Relaxed structures from a DFT study of cyclo[CH2CH2CH2CHCH] adsorbed on Al/Rh-terminated RhAl(110)

They can include metastable forms and reference structures, such as a clean host or a free molecule. Learned potentials proposed many of the starting structures, and made any amorphous part.

A slab (Al32C5H8Rh32), relaxed in rev-vdW-DF2 with the first 32 atoms held:
77
Lattice="10.3569 0 0 -3.4523 9.7646 0 0 0 25" pbc="T T F"
Rh 0.863 1.221 6
Al 3.452 1.221 6
Rh 6.042 1.221 6
Al 8.631 1.221 6
Al 0 3.662 6
Rh 2.589 3.662 6
Al 5.178 3.662 6
Rh 7.768 3.662 6
Rh -0.863 6.103 6
Al 1.726 6.103 6
Rh 4.315 6.103 6
Al 6.905 6.103 6
Al -1.726 8.544 6
Rh 0.863 8.544 6
Al 3.452 8.544 6
Rh 6.042 8.544 6
Al 0 0 8.114
Rh 2.589 0 8.114
Al 5.178 0 8.114
Rh 7.768 0 8.114
Rh -0.863 2.441 8.114
Al 1.726 2.441 8.114
Rh 4.315 2.441 8.114
Al 6.905 2.441 8.114
Al -1.726 4.882 8.114
Rh 0.863 4.882 8.114
Al 3.452 4.882 8.114
Rh 6.042 4.882 8.114
Rh -2.589 7.324 8.114
Al 0 7.324 8.114
Rh 2.589 7.324 8.114
Al 5.179 7.324 8.114
Rh 0.898 1.198 10.21
Rh 6.041 1.219 10.182
Al 8.628 1.224 10.242
Al -0.005 3.664 10.24
Rh 2.588 3.661 10.182
Al 5.181 3.666 10.244
Rh 7.763 3.663 10.179
Rh -0.869 6.108 10.186
Al 1.73 6.101 10.242
Rh 4.318 6.099 10.179
Al 3.456 8.54 10.24
Rh 6.049 8.54 10.186
Rh 0.83 8.569 10.21
Al 3.453 1.221 10.283
Al 6.9 6.096 10.251
Al -1.725 8.546 10.282
Rh -0.863 2.442 12.234
Rh 2.59 7.324 12.235
Rh 4.332 2.465 12.25
Rh 0.858 4.884 12.251
Rh 6.037 4.875 12.259
Rh 7.757 7.308 12.27
Rh 4.319 9.761 12.251
Al 10.333 0.015 12.37
Al 1.713 2.471 12.376
Al 8.623 4.859 12.435
Al 0.022 7.306 12.369
Al 5.159 7.309 12.435
Al 1.759 9.762 12.376
Rh 2.591 0.002 12.479
Al 6.915 2.444 12.456
Al 3.452 4.893 12.456
H -2.392 7.601 14.447
C 2.094 0.529 14.625
C -0.199 9.476 14.625
H 4.243 0.159 14.763
H 2.186 1.611 14.763
H -0.009 7.276 14.981
H 6.862 9.736 14.981
C -2.033 8.108 15.383
C -0.502 8.183 15.372
C -2.474 9.575 15.372
H -2.443 7.527 16.221
H 0.971 0.211 16.405
H -0.123 8.311 16.405

A slab (Al32C5H8Rh32), relaxed in rev-vdW-DF2 with the first 32 atoms held:
77
Lattice="10.3569 0 0 -3.4523 9.7646 0 0 0 25" pbc="T T F"
Rh 0.863 1.221 6
Al 3.452 1.221 6
Rh 6.042 1.221 6
Al 8.631 1.221 6
Al 0 3.662 6
Rh 2.589 3.662 6
Al 5.178 3.662 6
Rh 7.768 3.662 6
Rh -0.863 6.103 6
Al 1.726 6.103 6
Rh 4.315 6.103 6
Al 6.905 6.103 6
Al -1.726 8.544 6
Rh 0.863 8.544 6
Al 3.452 8.544 6
Rh 6.042 8.544 6
Al 0 0 8.114
Rh 2.589 0 8.114
Al 5.178 0 8.114
Rh 7.768 0 8.114
Rh -0.863 2.441 8.114
Al 1.726 2.441 8.114
Rh 4.315 2.441 8.114
Al 6.905 2.441 8.114
Al -1.726 4.882 8.114
Rh 0.863 4.882 8.114
Al 3.452 4.882 8.114
Rh 6.042 4.882 8.114
Rh -2.589 7.324 8.114
Al 0 7.324 8.114
Rh 2.589 7.324 8.114
Al 5.179 7.324 8.114
Rh 0.896 1.192 10.211
Rh 6.039 1.222 10.185
Al 8.629 1.223 10.245
Al -0.005 3.661 10.241
Rh 2.591 3.66 10.18
Al 5.183 3.668 10.248
Rh 7.765 3.662 10.18
Rh -0.864 6.105 10.184
Al 1.729 6.103 10.24
Rh 4.316 6.102 10.18
Al 6.9 6.097 10.246
Al 3.456 8.543 10.244
Rh 6.044 8.544 10.184
Rh 0.831 8.571 10.209
Al 3.45 1.22 10.278
Al -1.724 8.542 10.281
Rh -0.858 2.438 12.239
Rh 4.323 2.462 12.249
Rh 0.86 4.886 12.247
Rh 2.585 7.323 12.237
Rh 7.771 0.002 12.255
Rh 6.042 4.883 12.26
Rh 7.748 7.305 12.25
Al 10.34 0.003 12.396
Al 1.712 2.481 12.358
Al 3.457 4.899 12.448
Al 8.624 4.862 12.444
Al 0.006 7.3 12.379
Al 5.161 7.315 12.446
Al 1.76 9.755 12.387
Al 6.92 2.451 12.451
Rh -0.837 9.758 12.505
C 1.94 0.129 14.671
C 3.342 0.319 14.651
H 3.772 1.326 14.681
H 1.26 0.983 14.754
H -0.406 7.139 14.793
H -2.642 8.013 15.021
H 1.512 8.597 15.018
C 0.571 8.981 15.449
C -1.846 8.636 15.461
C -0.506 7.894 15.596
H 0.829 9.412 16.435
H -0.419 7.335 16.539
H -2.208 8.962 16.455

A slab (Al32C5H8Rh32), relaxed in rev-vdW-DF2 with the first 32 atoms held:
77
Lattice="10.3569 0 0 -3.4523 9.7646 0 0 0 25" pbc="T T F"
Rh 0.863 1.221 6
Al 3.452 1.221 6
Rh 6.042 1.221 6
Al 8.631 1.221 6
Al 0 3.662 6
Rh 2.589 3.662 6
Al 5.178 3.662 6
Rh 7.768 3.662 6
Rh -0.863 6.103 6
Al 1.726 6.103 6
Rh 4.315 6.103 6
Al 6.905 6.103 6
Al -1.726 8.544 6
Rh 0.863 8.544 6
Al 3.452 8.544 6
Rh 6.042 8.544 6
Al 0 0 8.114
Rh 2.589 0 8.114
Al 5.178 0 8.114
Rh 7.768 0 8.114
Rh -0.863 2.441 8.114
Al 1.726 2.441 8.114
Rh 4.315 2.441 8.114
Al 6.905 2.441 8.114
Al -1.726 4.882 8.114
Rh 0.863 4.882 8.114
Al 3.452 4.882 8.114
Rh 6.042 4.882 8.114
Rh -2.589 7.324 8.114
Al 0 7.324 8.114
Rh 2.589 7.324 8.114
Al 5.179 7.324 8.114
Rh 0.896 1.192 10.211
Rh 6.039 1.222 10.185
Al 8.629 1.223 10.245
Al -0.005 3.661 10.241
Rh 2.591 3.66 10.18
Al 5.183 3.668 10.248
Rh 7.765 3.662 10.181
Rh -0.864 6.105 10.184
Al 1.729 6.103 10.24
Rh 4.316 6.102 10.18
Al 6.9 6.097 10.246
Al 3.457 8.543 10.244
Rh 6.045 8.544 10.184
Rh 0.831 8.571 10.209
Al 3.45 1.22 10.278
Al -1.724 8.542 10.28
Rh -0.857 2.438 12.239
Rh 4.323 2.462 12.249
Rh 0.861 4.886 12.247
Rh 2.586 7.324 12.237
Rh 7.771 0.001 12.255
Rh 6.042 4.883 12.261
Rh 7.749 7.305 12.251
Al 10.34 0.003 12.395
Al 1.712 2.48 12.358
Al 3.458 4.899 12.448
Al 8.625 4.862 12.444
Al 0.007 7.3 12.378
Al 5.161 7.315 12.446
Al 1.76 9.755 12.387
Al 6.92 2.451 12.452
Rh -0.837 9.757 12.504
C 1.938 0.109 14.67
C 3.336 0.328 14.652
H 3.746 1.343 14.683
H 1.241 0.948 14.756
H -0.346 7.138 14.791
H -2.599 7.965 15
H 1.536 8.638 15.015
C 0.587 9.002 15.447
C -1.823 8.604 15.452
C -0.466 7.892 15.592
H -2.201 8.914 16.445
H 0.838 9.437 16.433
H -0.369 7.336 16.535

A slab (Al32C5H8Rh32), relaxed in rev-vdW-DF2 with the first 32 atoms held:
77
Lattice="10.3569 0 0 -3.4523 9.7646 0 0 0 25" pbc="T T F"
Rh 0.863 1.221 6
Al 3.452 1.221 6
Rh 6.042 1.221 6
Al 8.631 1.221 6
Al 0 3.662 6
Rh 2.589 3.662 6
Al 5.178 3.662 6
Rh 7.768 3.662 6
Rh -0.863 6.103 6
Al 1.726 6.103 6
Rh 4.315 6.103 6
Al 6.905 6.103 6
Al -1.726 8.544 6
Rh 0.863 8.544 6
Al 3.452 8.544 6
Rh 6.042 8.544 6
Al 0 0 8.114
Rh 2.589 0 8.114
Al 5.178 0 8.114
Rh 7.768 0 8.114
Rh -0.863 2.441 8.114
Al 1.726 2.441 8.114
Rh 4.315 2.441 8.114
Al 6.905 2.441 8.114
Al -1.726 4.882 8.114
Rh 0.863 4.882 8.114
Al 3.452 4.882 8.114
Rh 6.042 4.882 8.114
Rh -2.589 7.324 8.114
Al 0 7.324 8.114
Rh 2.589 7.324 8.114
Al 5.179 7.324 8.114
Rh 0.864 1.22 10.184
Al 3.45 1.217 10.247
Rh 6.04 1.225 10.194
Al 8.63 1.223 10.25
Al 0.002 3.663 10.246
Rh 2.595 3.657 10.189
Rh 7.766 3.661 10.191
Rh -0.862 6.103 10.186
Al 1.725 6.101 10.248
Rh 4.314 6.104 10.184
Al 6.906 6.107 10.245
Al -1.729 8.542 10.248
Rh 0.861 8.542 10.184
Al 3.45 8.543 10.246
Rh 6.036 8.548 10.187
Al 5.181 3.663 10.25
Rh 6.047 4.894 12.248
Rh 7.759 0.003 12.256
Rh -0.858 2.448 12.25
Rh 4.313 2.437 12.263
Rh 0.867 4.879 12.255
Rh 2.586 7.319 12.254
Rh 7.764 7.327 12.255
Rh -0.87 9.757 12.253
Al 10.354 0.001 12.435
Al 1.719 2.437 12.431
Al -1.716 4.895 12.435
Al 3.452 4.89 12.421
Al 5.177 7.328 12.438
Al 1.715 9.747 12.398
Al 6.921 2.459 12.482
Al -0.005 7.316 12.453
H 4.44 2.291 14.647
H 7.285 0.095 14.931
H 6.384 4.07 15.244
H 4.935 0.073 15.338
H 8.434 2.486 15.408
C 6.33 2.993 15.423
C 7.392 2.172 15.511
C 5.031 2.262 15.601
C 6.994 0.75 15.782
C 5.453 0.816 15.966
H 4.381 2.734 16.356
H 7.512 0.341 16.665
H 5.18 0.589 17.006
